Relaxed structures: Fm-3m NaCl(110) on Cmce LaOS(201)

5 cells of NaCl(110) on 2 of LaOS(201), with [1-1-1] along [1-1-2]; the film is strained by +1.3% and −4.8% in the plane and +2.4% along its normal. The learned potential PET-MAD placed the film on the substrate, for up to three pairs of terminations. DFT then relaxed up to 6 Å on each side of the interface, with the rest of the substrate held and the rest of the film rigid, and the same atoms of each slab alone.

The interface (50 Cl, 36 La, 50 Na, 36 O and 36 S atoms), relaxed in r2SCAN+rVV10:
208
Lattice="2.9637 8.8638 0 -11.8549 0 0 0 0 53.76" pbc="T T F"
S -7.188 0.843 6.873
S -1.26 0.843 6.873
O -10.08 4.88 6.969
O -4.152 4.88 6.969
La -5.636 3.347 7.37
La 0.291 3.347 7.37
S -5.787 0.544 8.398
S 0.141 0.544 8.398
La -8.98 5.381 8.755
La -3.052 5.381 8.755
O -7.289 3.624 8.993
O -1.362 3.624 8.993
O -10.223 3.463 9.257
O -4.295 3.463 9.257
La -8.66 1.593 9.423
La -2.733 1.593 9.423
S -5.142 7.49 9.635
S 0.786 7.49 9.635
S -6.684 6.521 10.708
S -0.757 6.521 10.708
La -5.834 3.405 11.034
La 0.094 3.405 11.034
O -10.276 1.47 11.265
O -4.348 1.47 11.265
O -7.33 1.611 11.353
O -1.403 1.611 11.353
La -8.883 8.54 11.621
La -2.956 8.54 11.621
S -9.628 5.52 11.837
S -3.7 5.52 11.837
S -8.152 4.492 12.946
S -2.224 4.492 12.946
La -8.891 1.43 13.181
La -2.964 1.43 13.181
O -7.442 8.43 13.497
O -4.478 8.43 13.497
O -1.514 8.43 13.497
O 1.449 8.43 13.497
La -5.928 6.566 13.813
La 0 6.566 13.813
S -5.188 3.503 14.048
S 0.739 3.503 14.048
S -6.667 2.513 15.15
S -0.739 2.513 15.15
La -8.891 8.315 15.384
La -2.964 8.315 15.384
O -7.377 6.451 15.7
O -4.413 6.451 15.7
O -1.45 6.451 15.7
O 1.514 6.451 15.7
La -8.891 4.587 16.016
La -2.964 4.587 16.016
S -9.631 1.524 16.251
S -3.703 1.524 16.251
S -8.152 0.535 17.353
S -2.224 0.535 17.353
La -5.928 6.336 17.587
La 0 6.336 17.587
O -7.442 4.472 17.903
O -4.478 4.472 17.903
O -1.514 4.472 17.903
O 1.449 4.472 17.903
La -5.928 2.608 18.22
La 0 2.608 18.22
S -8.152 8.409 18.454
S -2.224 8.409 18.454
S -3.703 7.42 19.556
S 2.224 7.42 19.556
La -8.891 4.357 19.791
La -2.964 4.357 19.791
O -10.341 2.494 20.107
O -7.377 2.494 20.107
O -4.413 2.494 20.107
O -1.45 2.494 20.107
La -8.891 0.629 20.423
La -2.964 0.629 20.423
S -6.667 6.431 20.657
S -0.739 6.431 20.657
S -5.226 5.414 21.793
S 0.727 5.418 21.763
La -5.902 2.369 22.01
La 0.035 2.375 21.999
O -10.41 0.496 22.238
O -4.483 0.483 22.224
O -7.49 0.524 22.36
O -1.531 0.537 22.353
La -8.954 7.503 22.596
La -3.056 7.519 22.642
S -2.206 4.405 22.887
S -8.178 4.367 22.968
S -3.721 3.457 23.996
S -9.724 3.451 24.084
La -9.002 0.432 24.195
La -3.061 0.419 24.159
O -7.4 7.375 24.341
O -1.537 7.436 24.374
O 1.403 7.227 24.573
O -4.49 7.268 24.693
La -0.207 5.556 24.848
La -6.021 5.513 24.877
S -6.117 1.554 25.095
S -0.121 1.399 25.237
La -8.802 7.359 26.264
La -2.866 7.556 26.413
S -4.573 1.368 26.505
S -10.506 1.111 26.721
O -7.131 5.977 26.722
O -1.082 6.203 26.749
Cl -3.889 5.607 28.458
Cl -7.458 0.256 28.639
Na -6.586 4.822 28.618
Na 0.286 2.788 28.804
Cl -9.089 3.864 28.82
Cl -2.29 2.046 28.878
Na -0.532 6.386 28.872
Cl 1.982 7.459 28.941
Na -7.061 8.335 29.034
Na -4.894 1.345 29.121
Na -8.268 2.12 30.729
Na -2.984 3.902 30.672
Na -4.111 7.319 30.713
Cl -1.436 8.182 30.748
Cl -5.675 3.073 30.836
Cl -0.3 4.672 30.834
Na -1.712 0.358 30.861
Cl -10.877 1.173 30.887
Na -9.447 5.556 30.864
Cl -6.775 6.476 30.854
Cl -7.658 0.285 32.76
Na -5.026 1.183 32.813
Cl -2.385 2.086 32.826
Cl -3.527 5.614 32.789
Na -0.868 6.48 32.84
Cl 1.795 7.382 32.831
Na 0.311 2.947 32.853
Cl -8.866 3.825 32.859
Na -6.201 4.739 32.875
Na -7.368 8.261 32.858
Na -1.757 0.291 34.844
Cl -10.945 1.178 34.844
Na -8.278 2.064 34.844
Cl -5.61 2.951 34.844
Na -2.943 3.837 34.844
Cl -0.276 4.723 34.844
Na -9.463 5.61 34.844
Cl -6.796 6.496 34.844
Na -4.128 7.383 34.844
Cl -1.461 8.269 34.844
Cl -7.685 0.291 36.853
Na -5.018 1.178 36.853
Cl -2.35 2.064 36.853
Na 0.317 2.951 36.853
Cl -8.87 3.837 36.853
Na -6.203 4.723 36.853
Cl -3.536 5.61 36.853
Na -0.868 6.496 36.853
Cl 1.799 7.383 36.853
Na -7.389 8.269 36.853
Na -1.757 0.291 38.863
Cl -10.945 1.178 38.863
Na -8.278 2.064 38.863
Cl -5.61 2.951 38.863
Na -2.943 3.837 38.863
Cl -0.276 4.723 38.863
Na -9.463 5.61 38.863
Cl -6.796 6.496 38.863
Na -4.128 7.383 38.863
Cl -1.461 8.269 38.863
Cl -7.685 0.291 40.872
Na -5.018 1.178 40.872
Cl -2.35 2.064 40.872
Na 0.317 2.951 40.872
Cl -8.87 3.837 40.872
Na -6.203 4.723 40.872
Cl -3.536 5.61 40.872
Na -0.868 6.496 40.872
Cl 1.799 7.383 40.872
Na -7.389 8.269 40.872
Na -1.761 0.292 42.852
Cl -10.944 1.177 42.901
Na -8.281 2.065 42.852
Cl -5.609 2.95 42.901
Na -2.946 3.838 42.852
Cl -0.274 4.723 42.901
Na -9.466 5.611 42.852
Cl -6.795 6.496 42.901
Na -4.132 7.383 42.852
Cl -1.46 8.268 42.901
Cl -7.682 0.294 44.866
Cl -2.347 2.066 44.866
Cl -8.867 3.839 44.866
Cl -3.533 5.612 44.866
Cl 1.802 7.385 44.866
Na -5.01 1.182 44.954
Na 0.325 2.955 44.954
Na -6.195 4.728 44.954
Na -0.861 6.5 44.954
Na -7.381 8.273 44.954
Na -1.752 0.293 46.743
Na -8.272 2.066 46.743
Na -2.937 3.838 46.743
Na -9.457 5.611 46.743
Na -4.123 7.384 46.743
Cl -10.94 1.179 46.932
Cl -5.605 2.952 46.932
Cl -0.27 4.725 46.932
Cl -6.79 6.498 46.932
Cl -1.456 8.27 46.932

The strained slab of Fm-3m NaCl(110) alone (50 Cl and 50 Na atoms), relaxed in r2SCAN+rVV10:
100
Lattice="2.9637 8.8638 0 -11.8549 0 0 0 0 32" pbc="T T F"
Cl -7.692 0.292 6.927
Cl -2.357 2.065 6.927
Cl -8.878 3.838 6.927
Cl -3.543 5.61 6.927
Cl 1.792 7.383 6.927
Na -5.026 1.179 7.114
Na 0.309 2.952 7.114
Na -6.212 4.725 7.114
Na -0.877 6.497 7.114
Na -7.397 8.27 7.114
Na -1.765 0.294 8.904
Na -8.286 2.066 8.904
Na -2.951 3.839 8.904
Na -9.471 5.612 8.904
Na -4.136 7.385 8.904
Cl -10.954 1.181 8.992
Cl -5.62 2.953 8.992
Cl -0.285 4.726 8.992
Cl -6.805 6.499 8.992
Cl -1.471 8.271 8.992
Cl -7.694 0.292 10.959
Na -5.027 1.181 11.003
Cl -2.359 2.065 10.959
Na 0.308 2.953 11.003
Cl -8.88 3.837 10.959
Na -6.212 4.726 11.003
Cl -3.545 5.61 10.959
Na -0.878 6.499 11.003
Cl 1.79 7.383 10.959
Na -7.398 8.272 11.003
Na -1.767 0.293 12.985
Cl -10.954 1.179 12.985
Na -8.287 2.065 12.985
Cl -5.62 2.952 12.985
Na -2.952 3.838 12.985
Cl -0.285 4.725 12.985
Na -9.472 5.611 12.985
Cl -6.805 6.497 12.985
Na -4.138 7.384 12.985
Cl -1.47 8.27 12.985
Cl -7.694 0.293 14.995
Na -5.027 1.179 14.995
Cl -2.359 2.065 14.995
Na 0.308 2.952 14.995
Cl -8.88 3.838 14.995
Na -6.212 4.725 14.995
Cl -3.545 5.611 14.995
Na -0.878 6.497 14.995
Cl 1.79 7.384 14.995
Na -7.398 8.27 14.995
Na -1.767 0.293 17.004
Cl -10.954 1.179 17.004
Na -8.287 2.065 17.004
Cl -5.62 2.952 17.004
Na -2.952 3.838 17.004
Cl -0.285 4.725 17.004
Na -9.472 5.611 17.004
Cl -6.805 6.497 17.004
Na -4.138 7.384 17.004
Cl -1.47 8.27 17.004
Cl -7.694 0.293 19.014
Na -5.027 1.179 19.014
Cl -2.359 2.065 19.014
Na 0.308 2.952 19.014
Cl -8.88 3.838 19.014
Na -6.212 4.725 19.014
Cl -3.545 5.611 19.014
Na -0.878 6.497 19.014
Cl 1.79 7.384 19.014
Na -7.398 8.27 19.014
Na -1.77 0.293 20.993
Cl -10.953 1.179 21.042
Na -8.29 2.066 20.993
Cl -5.618 2.951 21.042
Na -2.956 3.839 20.993
Cl -0.284 4.724 21.042
Na -9.476 5.612 20.993
Cl -6.804 6.497 21.042
Na -4.141 7.385 20.993
Cl -1.469 8.27 21.042
Cl -7.691 0.295 23.007
Cl -2.357 2.067 23.007
Cl -8.877 3.84 23.007
Cl -3.542 5.613 23.007
Cl 1.793 7.386 23.007
Na -5.019 1.183 23.095
Na 0.316 2.956 23.095
Na -6.205 4.729 23.095
Na -0.87 6.502 23.095
Na -7.39 8.274 23.095
Na -1.761 0.294 24.884
Na -8.281 2.067 24.884
Na -2.946 3.84 24.884
Na -9.467 5.612 24.884
Na -4.132 7.385 24.884
Cl -10.949 1.181 25.073
Cl -5.614 2.953 25.073
Cl -0.28 4.726 25.073
Cl -6.8 6.499 25.073
Cl -1.465 8.272 25.073
